AgAlSiSe4 (I-4)

This crystal was built from AgAlSiTe4 (I-4; itself a constructed crystal) by replacing Te by Se.

How was it computed?
Structure relaxed by r2SCAN in our DFT code. Also run on that structure: the hybrid HSE06 (VASP). Relaxed separately: PBEsol (our DFT code) and the machine-learned potential PET-OMAD-S.

Computing times, on virtual CPUs of a shared AMD EPYC server
Method | k-points | One run
r2SCAN (our DFT code) | 5×5×5 | 47 s on 1 CPU
PBEsol (our DFT code) | 5×5×5 | 30 s on 1 CPU
TASK (GPAW) | 5×5×5 | not given
DD-r2SCANH (VASP) | 3×3×3 | not given
HSE06 (VASP) | 3×3×3 | not given
PET-OMAD-S | n/a | under 1 s on 1 CPU
One run is the wall time to compute the 7-atom cell from scratch, at fixed geometry with those k-points, plus any analysis of its bands, orbitals and charges, which differs between methods. One run of DD-r2SCANH (VASP) leaves out the run for its permittivity.

Where are the atoms?
The crystal is tetragonal (I-4). Its primitive cell in POSCAR format:
AgAlSiSe4
1.0
-2.9108 2.9108 5.1136
2.9108 -2.9108 5.1136
2.9108 2.9108 -5.1136
Al Si Ag Se
1 1 1 4
Direct
0.25 0.75 0.5
0.5 0.5 0
0 0 0
0.4148 0.8603 0.0068
0.1397 0.1465 0.5545
0.8535 0.408 0.9932
0.592 0.5852 0.4455

Al has 4 Se at 2.41 Å; Si has 4 Se at 2.29 Å; Ag has 4 Se at 2.66 Å.

What is known of its stability?
At 0 K, r2SCAN finds no imaginary vibration at the zone centre.

What does the calculation predict?
Property | r2SCAN | HSE06 | PBEsol | PET-OMAD-S
Band gap (eV) | 2.32 | 2.89 | 1.84 | n/a
Formation energy (eV/atom) | −0.642 | n/a | −0.511 | −0.512
Volume per atom (Å³) | 24.76 | n/a | 23.71 | 23.72
Mean static permittivity | 8.5 | n/a | 9.8 | n/a
Bulk modulus (GPa) | n/a | n/a | 38 | 37
Harmonic-mean electron mass (m_e) | 0.233 | n/a | 0.201 | n/a
Harmonic-mean hole mass (m_e) | 0.92 | n/a | 0.97 | n/a
Mean electronic permittivity | 6.22 | n/a | 7.59 | n/a
Shear modulus (GPa) | n/a | n/a | 21 | 20

In r2SCAN the gap is indirect; the valence edge is mainly Se p and Ag d.